Relaxed structures from a DFT study of Sc on Ga's site at the coherent twin boundary on (111) in GaSb (F-43m)

They can include metastable forms and reference structures, such as a clean host or a free molecule. Learned potentials proposed many of the starting structures, and made any amorphous part.

A guest at one site (Ga119Sb120Sc), relaxed in r2SCAN:
240
Lattice="13.009 -7.5107 0 0 15.0215 0 0 0 35.4334" pbc="T T T"
Sb 6.502 -3.754 2.634
Sb 10.819 -3.743 2.604
Sb 0 0 2.636
Sb 4.337 0 2.636
Sb 8.67 0.002 2.634
Sb 2.168 3.756 2.636
Sb 6.527 3.768 2.604
Sb 10.844 3.757 2.634
Sb 0 7.508 2.634
Sb 4.337 7.507 2.634
Sb 8.676 7.512 2.634
Sb 2.169 11.241 2.604
Ga 8.67 -5.006 3.517
Ga 12.979 -4.989 3.482
Ga 6.505 -1.251 3.524
Ga 10.839 -1.248 3.517
Ga 4.368 2.522 3.482
Ga 8.677 2.505 3.517
Ga 2.169 6.259 3.524
Ga 6.508 6.262 3.517
Ga 10.842 6.26 3.524
Ga 0 10.011 3.517
Ga 4.338 10.011 3.517
Ga 2.169 13.735 3.482
Sb 12.896 -4.942 6.124
Sb 4.451 2.57 6.124
Sb 2.169 13.639 6.124
Sb 6.5 -1.249 6.18
Sb 10.819 -1.231 6.173
Sb 8.702 2.513 6.173
Sb 13.004 2.475 6.173
Sb 2.168 6.254 6.18
Sb 6.527 6.279 6.173
Sb 10.845 6.261 6.179
Sb 4.344 9.984 6.173
Sb 8.645 10.024 6.173
Ga 8.667 -2.499 7.068
Ga 12.979 -2.469 7.064
Sc 2.17 1.253 7.093
Ga 6.55 1.261 7.064
Ga 10.842 1.253 7.073
Ga 4.367 5.041 7.064
Ga 8.679 5.011 7.069
Ga 12.995 4.965 7.064
Ga 2.169 8.756 7.068
Ga 6.506 8.763 7.073
Ga 10.797 8.772 7.064
Ga 4.351 12.474 7.064
Sb 10.84 -6.254 9.741
Sb 8.671 -2.504 9.741
Sb 13.004 -2.506 9.741
Sb 6.505 1.256 9.741
Sb 10.84 1.251 9.744
Sb 4.341 5.005 9.741
Sb 8.673 5.007 9.741
Sb 2.168 8.761 9.74
Sb 6.504 8.762 9.744
Sb 0.003 12.514 9.741
Sb 4.332 12.514 9.741
Sb 2.167 1.251 9.897
Ga 8.671 -5.007 10.632
Ga 6.502 -1.252 10.624
Ga 10.838 -1.253 10.632
Ga 8.672 2.504 10.632
Ga 2.167 6.256 10.624
Ga 6.505 6.258 10.632
Ga 10.842 6.259 10.625
Ga 0 10.012 10.632
Ga 4.334 10.013 10.632
Ga 12.984 -4.994 10.68
Ga 4.358 2.516 10.679
Ga 2.167 13.742 10.68
Sb 8.671 -5.005 13.285
Sb 12.991 -4.997 13.322
Sb 6.504 -1.251 13.279
Sb 10.838 -1.251 13.285
Sb 4.354 2.514 13.321
Sb 8.675 2.506 13.285
Sb 2.168 6.258 13.279
Sb 6.508 6.259 13.285
Sb 10.842 6.259 13.279
Sb 0.001 10.011 13.285
Sb 4.335 10.011 13.285
Sb 2.168 13.749 13.322
Ga 6.501 -3.755 14.166
Ga 10.825 -3.747 14.19
Ga 4.339 -0.002 14.174
Ga 8.67 0.001 14.166
Ga 2.168 3.758 14.174
Ga 6.519 3.764 14.19
Ga 10.843 3.756 14.166
Ga -0.001 7.507 14.166
Ga 4.336 7.507 14.166
Ga 8.675 7.512 14.166
Ga 13.006 7.509 14.174
Ga 2.168 11.248 14.19
Sb 6.503 -3.755 16.821
Sb 10.833 -3.751 16.838
Sb 4.338 -0.001 16.827
Sb 8.672 0 16.821
Sb 2.168 3.758 16.827
Sb 6.512 3.759 16.838
Sb 10.842 3.756 16.821
Sb 0 7.509 16.821
Sb 4.336 7.509 16.821
Sb 8.674 7.511 16.822
Sb 13.007 7.509 16.827
Sb 2.168 11.257 16.838
Ga 10.839 -6.259 17.71
Ga 8.665 -2.5 17.714
Ga 13.007 -2.503 17.71
Ga 2.168 1.251 17.706
Ga 6.506 1.252 17.71
Ga 10.84 1.251 17.704
Ga 4.337 5.008 17.71
Ga 8.679 5.011 17.714
Ga 2.168 8.754 17.714
Ga 6.504 8.762 17.704
Ga -0.001 12.516 17.71
Ga 4.336 12.516 17.71
Sb 10.84 -6.259 20.363
Sb 4.337 -2.504 20.363
Sb 8.669 -2.502 20.366
Sb 2.168 1.252 20.36
Sb 6.505 1.251 20.363
Sb 10.841 1.252 20.359
Sb 0 5.008 20.363
Sb 4.336 5.008 20.363
Sb 8.676 5.009 20.366
Sb 2.168 8.758 20.366
Sb 6.504 8.762 20.359
Sb -0.001 12.517 20.363
Ga 8.671 -5.007 21.244
Ga 2.168 -1.253 21.243
Ga 6.502 -1.251 21.249
Ga 10.839 -1.252 21.244
Ga -0.001 2.503 21.243
Ga 4.336 2.503 21.243
Ga 8.673 2.503 21.244
Ga 2.168 6.256 21.248
Ga 6.505 6.259 21.244
Ga 10.842 6.259 21.248
Ga -0.001 10.013 21.244
Ga 4.336 10.013 21.244
Sb 8.672 -5.007 23.896
Sb 2.168 -1.252 23.895
Sb 6.504 -1.251 23.899
Sb 10.841 -1.252 23.896
Sb 0 2.504 23.895
Sb 4.337 2.504 23.895
Sb 8.673 2.504 23.896
Sb 2.168 6.258 23.899
Sb 6.505 6.259 23.896
Sb 10.842 6.259 23.899
Sb 0 10.014 23.896
Sb 4.337 10.014 23.896
Ga 6.504 -3.756 24.783
Ga 10.84 -3.756 24.783
Ga 0.001 0 24.783
Ga 4.334 0 24.783
Ga 8.672 0 24.783
Ga 2.168 3.753 24.783
Ga 6.504 3.755 24.783
Ga 10.841 3.755 24.783
Ga -0.001 7.51 24.783
Ga 4.336 7.51 24.783
Ga 8.672 7.511 24.783
Ga 2.168 11.266 24.783
Sb 6.505 -3.755 27.454
Sb 10.842 -3.755 27.454
Sb 0.002 0.001 27.453
Sb 4.336 0.001 27.453
Sb 8.674 0.001 27.454
Sb 2.169 3.754 27.453
Sb 6.505 3.756 27.454
Sb 10.842 3.755 27.454
Sb 0 7.511 27.454
Sb 4.338 7.511 27.454
Sb 8.673 7.511 27.454
Sb 2.169 11.267 27.454
Ga 8.674 -5.007 28.341
Ga 2.17 -1.251 28.341
Ga 6.505 -1.25 28.336
Ga 10.842 -1.251 28.341
Ga 0.002 2.504 28.341
Ga 4.338 2.504 28.341
Ga 8.674 2.504 28.341
Ga 2.17 6.258 28.336
Ga 6.506 6.26 28.341
Ga 10.844 6.261 28.336
Ga 0.001 10.015 28.341
Ga 4.338 10.015 28.341
Sb 8.672 -5.007 30.991
Sb 2.168 -1.251 30.992
Sb 6.502 -1.25 30.985
Sb 10.841 -1.251 30.991
Sb 0.001 2.503 30.992
Sb 4.336 2.503 30.992
Sb 8.673 2.504 30.991
Sb 2.168 6.256 30.985
Sb 6.505 6.259 30.991
Sb 10.844 6.261 30.985
Sb 0 10.014 30.991
Sb 4.337 10.014 30.991
Ga 10.842 -6.259 31.872
Ga 4.337 -2.503 31.872
Ga 8.669 -2.5 31.866
Ga 2.169 1.252 31.877
Ga 6.505 1.252 31.872
Ga 10.842 1.252 31.875
Ga 0.001 5.008 31.872
Ga 4.337 5.008 31.872
Ga 8.678 5.01 31.866
Ga 2.169 8.757 31.866
Ga 6.505 8.763 31.875
Ga 0 12.518 31.872
Sb 10.842 -6.258 34.526
Sb 4.336 -2.503 34.526
Sb 8.663 -2.498 34.518
Sb 2.169 1.252 34.531
Sb 6.504 1.253 34.526
Sb 10.841 1.252 34.53
Sb 0 5.007 34.526
Sb 4.337 5.007 34.526
Sb 8.683 5.013 34.517
Sb 2.169 8.751 34.518
Sb 6.505 8.763 34.53
Sb 0.001 12.518 34.526
Ga 6.503 -3.754 35.412
Ga 10.83 -3.748 35.39
Ga 0 0 35.415
Ga 4.338 0 35.415
Ga 8.672 0.003 35.412
Ga 2.169 3.757 35.415
Ga 6.517 3.763 35.39
Ga 10.845 3.756 35.412
Ga 0 7.509 35.412
Ga 4.338 7.508 35.412
Ga 8.675 7.514 35.412
Ga 2.169 11.253 35.39

A guest at one site (Ga119Sb120Sc), relaxed in r2SCAN:
240
Lattice="13.009 -7.5107 0 0 15.0215 0 0 0 35.4334" pbc="T T T"
Sb 10.836 -3.752 2.629
Sb 0 0 2.634
Sb 4.336 0.004 2.64
Sb 8.672 0 2.634
Sb 13.004 0.002 2.629
Sb 2.171 3.754 2.64
Sb 6.501 3.753 2.64
Sb 10.845 3.759 2.629
Sb 4.336 7.51 2.634
Sb 8.678 7.513 2.629
Sb 2.169 11.261 2.629
Sb 6.504 11.261 2.629
Ga 8.673 -5.007 3.515
Ga 13.004 -5.003 3.508
Ga 6.505 -1.259 3.509
Ga 10.84 -1.251 3.519
Ga 4.337 2.504 3.547
Ga 8.679 2.508 3.508
Ga 2.162 6.263 3.508
Ga 6.511 6.262 3.508
Ga 10.843 6.26 3.519
Ga 0 10.015 3.515
Ga 4.337 10.013 3.519
Ga 2.169 13.763 3.509
Sb 8.672 -5.007 6.168
Sb 12.993 -5 6.158
Sb 6.505 -1.268 6.158
Sb 10.839 -1.251 6.173
Sb 4.336 2.503 6.205
Sb 8.687 2.511 6.158
Sb 2.154 6.268 6.158
Sb 6.518 6.268 6.158
Sb 10.841 6.26 6.173
Sb -0.001 10.014 6.168
Sb 4.336 10.013 6.173
Sb 2.166 13.753 6.158
Ga 2.133 1.232 7.031
Ga 6.539 1.232 7.031
Ga 4.336 5.048 7.031
Ga 8.675 -2.508 7.063
Ga 13.007 -2.502 7.064
Ga 10.845 1.252 7.063
Ga 8.675 5.009 7.064
Ga 13.007 5.003 7.063
Ga 2.165 8.767 7.063
Ga 6.507 8.767 7.063
Ga 10.836 8.763 7.063
Ga 4.336 12.516 7.064
Sb 4.336 -2.498 9.737
Sb 8.696 -2.529 9.736
Sb 2.027 1.171 9.685
Sb 6.644 1.171 9.685
Sb 10.873 1.243 9.736
Sb 0.004 5.005 9.737
Sb 8.669 5.006 9.737
Sb 12.984 4.983 9.736
Sb 4.335 5.169 9.685
Sb 2.158 8.797 9.736
Sb 6.513 8.796 9.736
Sb 10.807 8.754 9.736
Ga 8.672 -5.007 10.639
Ga 12.955 -5.012 10.628
Ga 6.536 -1.296 10.628
Ga 10.846 -1.255 10.628
Sc 4.335 2.504 10.566
Ga 8.725 2.499 10.628
Ga 2.145 6.309 10.628
Ga 6.526 6.308 10.628
Ga 10.834 6.256 10.628
Ga -0.001 10.015 10.639
Ga 4.335 10.021 10.628
Ga 2.135 13.726 10.628
Sb 8.672 -5.007 13.289
Sb 2.167 -1.252 13.283
Sb 6.505 -1.252 13.283
Sb 10.843 -1.253 13.281
Sb -0.001 2.504 13.283
Sb 8.672 2.504 13.283
Sb 2.168 6.26 13.283
Sb 6.504 6.259 13.283
Sb 10.838 6.258 13.281
Sb -0.001 10.014 13.289
Sb 4.336 10.017 13.281
Sb 4.336 2.504 13.386
Ga 6.503 -3.754 14.169
Ga 10.841 -3.756 14.169
Ga 4.335 -0.015 14.201
Ga 8.674 -0.001 14.165
Ga 2.155 3.762 14.201
Ga 6.516 3.762 14.201
Ga 10.838 3.755 14.169
Ga 0 7.509 14.169
Ga 4.335 7.513 14.165
Ga 8.671 7.509 14.169
Ga 13.006 7.509 14.165
Ga 2.168 11.267 14.169
Sb 10.839 -3.753 16.825
Sb -0.001 0 16.821
Sb 4.336 -0.016 16.848
Sb 8.673 0 16.821
Sb 13.007 0 16.825
Sb 2.154 3.764 16.848
Sb 6.519 3.764 16.848
Sb 10.842 3.757 16.825
Sb 4.336 7.512 16.821
Sb 8.675 7.511 16.825
Sb 2.169 11.264 16.825
Sb 6.504 11.264 16.825
Ga 10.841 -6.257 17.707
Ga 8.67 -2.503 17.707
Ga 12.997 -2.497 17.724
Ga 2.166 1.251 17.708
Ga 6.506 1.251 17.708
Ga 10.839 1.253 17.707
Ga 4.336 5.01 17.708
Ga 8.683 5.014 17.724
Ga 2.167 8.761 17.707
Ga 6.505 8.761 17.707
Ga 0.001 12.518 17.707
Ga 4.336 12.505 17.724
Sb 10.841 -6.259 20.362
Sb 8.672 -2.503 20.362
Sb 13.004 -2.501 20.374
Sb 2.167 1.251 20.363
Sb 6.506 1.251 20.363
Sb 10.84 1.252 20.362
Sb 4.336 5.008 20.363
Sb 8.678 5.01 20.374
Sb 2.168 8.762 20.362
Sb 6.505 8.762 20.362
Sb 0.001 12.518 20.362
Sb 4.336 12.512 20.374
Ga 8.672 -5.008 21.245
Ga 6.504 -1.253 21.247
Ga -0.001 2.503 21.247
Ga 4.336 2.503 21.244
Ga 8.673 2.503 21.247
Ga 2.167 6.259 21.247
Ga 6.504 6.259 21.247
Ga -0.001 10.014 21.245
Ga 2.167 13.769 21.247
Ga 10.836 -1.25 21.251
Ga 10.845 6.261 21.251
Ga 4.336 10.008 21.251
Sb 8.673 -5.007 23.897
Sb 2.168 -1.252 23.899
Sb 6.505 -1.252 23.899
Sb 10.839 -1.251 23.902
Sb 0 2.503 23.899
Sb 4.337 2.503 23.896
Sb 8.673 2.503 23.899
Sb 2.169 6.259 23.899
Sb 6.505 6.259 23.899
Sb 10.844 6.26 23.902
Sb 0 10.014 23.897
Sb 4.337 10.011 23.902
Ga 6.504 -3.756 24.786
Ga 10.84 -3.756 24.786
Ga 0.001 0 24.789
Ga 4.336 0 24.785
Ga 8.671 0 24.789
Ga 2.168 3.755 24.785
Ga 6.504 3.755 24.785
Ga 10.841 3.755 24.786
Ga 0 7.51 24.786
Ga 4.336 7.509 24.789
Ga 8.673 7.51 24.786
Ga 2.168 11.265 24.786
Sb 6.506 -3.755 27.457
Sb 10.842 -3.756 27.457
Sb 0.001 0 27.46
Sb 4.337 0 27.456
Sb 8.673 0 27.459
Sb 2.17 3.755 27.456
Sb 6.505 3.755 27.456
Sb 10.842 3.755 27.457
Sb 0.001 7.511 27.457
Sb 4.337 7.51 27.459
Sb 8.674 7.511 27.457
Sb 2.169 11.266 27.457
Ga 8.674 -5.007 28.344
Ga 2.171 -1.252 28.344
Ga 6.505 -1.251 28.344
Ga 10.843 -1.252 28.344
Ga 0.002 2.504 28.344
Ga 4.338 2.504 28.344
Ga 8.674 2.504 28.344
Ga 2.17 6.258 28.344
Ga 6.506 6.258 28.344
Ga 10.842 6.259 28.344
Ga 0.002 10.014 28.344
Ga 4.338 10.015 28.344
Sb 8.673 -5.008 30.994
Sb 2.169 -1.252 30.994
Sb 6.504 -1.252 30.994
Sb 10.842 -1.253 30.995
Sb 0.001 2.503 30.994
Sb 4.337 2.503 30.995
Sb 8.672 2.503 30.994
Sb 2.169 6.257 30.994
Sb 6.505 6.257 30.994
Sb 10.84 6.258 30.995
Sb 0 10.014 30.994
Sb 4.337 10.015 30.995
Ga 10.842 -6.259 31.875
Ga 4.337 -2.503 31.878
Ga 8.673 -2.503 31.875
Ga 2.169 1.252 31.878
Ga 6.505 1.252 31.878
Ga 10.841 1.252 31.875
Ga 0.002 5.006 31.878
Ga 4.337 5.006 31.878
Ga 8.673 5.006 31.878
Ga 2.169 8.761 31.875
Ga 6.505 8.762 31.875
Ga 0.001 12.518 31.875
Sb 10.843 -6.258 34.528
Sb 4.336 -2.502 34.532
Sb 8.671 -2.503 34.528
Sb 2.169 1.252 34.532
Sb 6.504 1.252 34.532
Sb 10.839 1.253 34.528
Sb 0.001 5.006 34.532
Sb 4.336 5.006 34.532
Sb 8.671 5.006 34.532
Sb 2.168 8.76 34.528
Sb 6.505 8.76 34.528
Sb 0.002 12.518 34.528
Ga 10.839 -3.754 35.409
Ga 0.001 0 35.414
Ga 4.337 0.002 35.419
Ga 8.673 0 35.414
Ga 13.007 0.001 35.409
Ga 2.17 3.754 35.419
Ga 6.504 3.754 35.419
Ga 10.843 3.757 35.409
Ga 4.337 7.511 35.414
Ga 8.676 7.512 35.409
Ga 2.169 11.263 35.409
Ga 6.505 11.263 35.41

A guest at one site (Ga119Sb120Sc), relaxed in r2SCAN:
240
Lattice="13.009 -7.5107 0 0 15.0215 0 0 0 35.4334" pbc="T T T"
Sb 10.814 -3.746 2.636
Sb 4.337 -0.139 2.585
Sb 0.003 0.002 2.64
Sb 8.67 0.002 2.64
Sb 12.987 0.02 2.636
Sb 2.049 3.825 2.585
Sb 6.626 3.825 2.585
Sb 10.869 3.765 2.636
Sb 4.337 7.507 2.64
Sb 8.695 7.53 2.636
Sb 2.163 11.238 2.636
Sb 6.512 11.237 2.636
Ga 8.674 -5.007 3.529
Ga 12.965 -5.001 3.522
Ga 6.523 -1.295 3.522
Ga 10.836 -1.248 3.528
Sc 4.337 2.504 3.524
Ga 8.719 2.511 3.523
Ga 2.14 6.296 3.522
Ga 6.534 6.295 3.523
Ga 10.847 6.262 3.528
Ga 0.001 10.015 3.529
Ga 4.337 10.008 3.528
Ga 2.152 13.728 3.522
Sb 8.674 -5.007 6.181
Sb 2.171 -1.251 6.181
Sb 6.504 -1.251 6.181
Sb 10.84 -1.251 6.182
Sb 0.002 2.505 6.181
Sb 8.672 2.505 6.181
Sb 2.168 6.257 6.181
Sb 6.506 6.257 6.181
Sb 10.843 6.26 6.182
Sb 0.001 10.015 6.181
Sb 4.337 10.012 6.182
Sb 4.337 2.504 6.325
Ga 10.844 -6.256 7.07
Ga 4.338 -2.505 7.072
Ga 8.671 -2.503 7.07
Ga 2.151 1.241 7.118
Ga 6.525 1.241 7.117
Ga 10.841 1.255 7.07
Ga 0 5.008 7.072
Ga 4.338 5.03 7.117
Ga 8.676 5.008 7.072
Ga 2.169 8.76 7.07
Ga 6.508 8.761 7.07
Ga 0.004 12.519 7.07
Sb 4.336 -2.503 9.746
Sb 8.674 -2.506 9.743
Sb 10.843 1.251 9.743
Sb 0.001 5.006 9.746
Sb 8.672 5.006 9.746
Sb 13.007 5.005 9.743
Sb 2.168 8.764 9.743
Sb 6.505 8.764 9.743
Sb 10.839 8.761 9.743
Sb 2.153 1.242 9.778
Sb 6.52 1.242 9.778
Sb 4.336 5.024 9.778
Ga 8.672 -5.008 10.632
Ga 12.997 -5.005 10.645
Ga 6.507 -1.264 10.645
Ga 10.841 -1.253 10.632
Ga 4.336 2.503 10.628
Ga 8.683 2.506 10.645
Ga 2.159 6.266 10.645
Ga 6.512 6.266 10.645
Ga 10.84 6.258 10.632
Ga 0 10.013 10.632
Ga 4.336 10.014 10.632
Ga 2.165 13.757 10.645
Sb 8.673 -5.007 13.284
Sb 13.005 -5.005 13.293
Sb 6.505 -1.257 13.293
Sb 10.841 -1.252 13.284
Sb 4.337 2.503 13.282
Sb 8.677 2.506 13.293
Sb 2.164 6.261 13.293
Sb 6.509 6.261 13.293
Sb 10.842 6.259 13.284
Sb 0.001 10.014 13.284
Sb 4.337 10.013 13.284
Sb 2.169 13.765 13.293
Ga 10.837 -3.754 14.172
Ga -0.001 -0.001 14.169
Ga 4.336 0 14.168
Ga 8.673 -0.001 14.169
Ga 13.005 0.002 14.172
Ga 2.169 3.754 14.168
Ga 6.504 3.754 14.168
Ga 10.845 3.757 14.172
Ga 4.336 7.511 14.169
Ga 8.677 7.512 14.172
Ga 2.168 11.261 14.172
Ga 6.504 11.261 14.172
Sb 10.839 -3.755 16.824
Sb 0 0 16.822
Sb 4.336 0 16.822
Sb 8.673 0 16.822
Sb 13.007 0.001 16.824
Sb 2.168 3.755 16.822
Sb 6.504 3.755 16.822
Sb 10.843 3.756 16.824
Sb 4.336 7.511 16.822
Sb 8.675 7.512 16.824
Sb 2.168 11.264 16.824
Sb 6.505 11.264 16.824
Ga 10.841 -6.259 17.707
Ga 4.336 -2.505 17.704
Ga 8.671 -2.504 17.707
Ga 2.168 1.251 17.705
Ga 6.504 1.251 17.705
Ga 10.839 1.252 17.707
Ga -0.001 5.007 17.704
Ga 4.336 5.007 17.705
Ga 8.673 5.007 17.704
Ga 2.168 8.761 17.707
Ga 6.504 8.761 17.707
Ga 0.001 12.518 17.707
Sb 10.841 -6.259 20.36
Sb 4.336 -2.504 20.357
Sb 8.672 -2.504 20.36
Sb 2.168 1.251 20.358
Sb 6.504 1.251 20.358
Sb 10.84 1.252 20.36
Sb -0.001 5.007 20.357
Sb 4.336 5.007 20.358
Sb 8.673 5.007 20.357
Sb 2.168 8.762 20.36
Sb 6.504 8.762 20.36
Sb 0 12.518 20.36
Ga 8.672 -5.008 21.241
Ga 2.168 -1.252 21.241
Ga 6.503 -1.252 21.241
Ga 10.84 -1.253 21.241
Ga 0 2.504 21.241
Ga 4.336 2.503 21.24
Ga 8.671 2.504 21.241
Ga 2.167 6.257 21.241
Ga 6.504 6.257 21.241
Ga 10.84 6.258 21.241
Ga -0.001 10.014 21.241
Ga 4.336 10.014 21.241
Sb 8.672 -5.007 23.893
Sb 2.169 -1.252 23.892
Sb 6.503 -1.252 23.892
Sb 10.841 -1.252 23.893
Sb 0 2.505 23.892
Sb 4.336 2.504 23.892
Sb 8.672 2.505 23.892
Sb 2.167 6.258 23.892
Sb 6.505 6.258 23.892
Sb 10.84 6.259 23.893
Sb 0 10.014 23.893
Sb 4.336 10.014 23.893
Ga 6.504 -3.756 24.78
Ga 10.84 -3.756 24.78
Ga 0 0 24.775
Ga 4.335 0 24.781
Ga 8.67 0 24.775
Ga 2.168 3.755 24.781
Ga 6.503 3.755 24.781
Ga 10.84 3.755 24.78
Ga -0.001 7.511 24.78
Ga 4.335 7.509 24.775
Ga 8.672 7.511 24.78
Ga 2.167 11.266 24.78
Sb 0.003 0.002 27.444
Sb 8.67 0.002 27.444
Sb 4.337 7.508 27.444
Sb 6.505 -3.755 27.451
Sb 10.841 -3.755 27.451
Sb 4.337 0.001 27.452
Sb 2.169 3.756 27.452
Sb 6.504 3.756 27.452
Sb 10.842 3.756 27.451
Sb 0 7.512 27.451
Sb 8.673 7.512 27.451
Sb 2.168 11.266 27.451
Ga 8.674 -5.006 28.339
Ga 2.169 -1.251 28.336
Ga 6.506 -1.251 28.336
Ga 10.837 -1.248 28.33
Ga 0.001 2.504 28.336
Ga 4.337 2.505 28.341
Ga 8.674 2.504 28.336
Ga 2.169 6.26 28.336
Ga 6.505 6.26 28.336
Ga 10.847 6.263 28.33
Ga 0.001 10.015 28.339
Ga 4.337 10.01 28.33
Sb 8.672 -5.007 30.991
Sb 2.169 -1.252 30.987
Sb 6.504 -1.252 30.987
Sb 10.83 -1.245 30.979
Sb 0 2.505 30.987
Sb 4.336 2.504 30.992
Sb 8.672 2.505 30.987
Sb 2.167 6.259 30.987
Sb 6.505 6.259 30.987
Sb 10.851 6.265 30.978
Sb 0 10.015 30.991
Sb 4.336 10.003 30.978
Ga 12.997 -2.496 31.85
Ga 8.685 5.015 31.85
Ga 4.337 12.505 31.85
Ga 10.843 -6.256 31.873
Ga 8.67 -2.503 31.873
Ga 2.168 1.252 31.875
Ga 6.505 1.252 31.875
Ga 10.839 1.255 31.873
Ga 4.337 5.009 31.875
Ga 2.167 8.761 31.873
Ga 6.506 8.761 31.873
Ga 0.003 12.519 31.873
Sb 10.843 -6.257 34.528
Sb 8.67 -2.502 34.528
Sb 12.987 -2.49 34.497
Sb 2.167 1.252 34.529
Sb 6.505 1.252 34.529
Sb 10.839 1.254 34.528
Sb 4.336 5.008 34.529
Sb 8.695 5.02 34.497
Sb 2.168 8.76 34.528
Sb 6.505 8.76 34.528
Sb 0.003 12.519 34.528
Sb 4.336 12.492 34.497
Ga 10.838 -3.754 35.412
Ga 0.001 0.001 35.417
Ga 4.337 -0.035 35.375
Ga 8.673 0.001 35.417
Ga 13.007 0.003 35.412
Ga 2.138 3.774 35.375
Ga 6.536 3.774 35.375
Ga 10.845 3.757 35.412
Ga 4.337 7.511 35.417
Ga 8.676 7.514 35.412
Ga 2.168 11.263 35.412
Ga 6.506 11.263 35.412
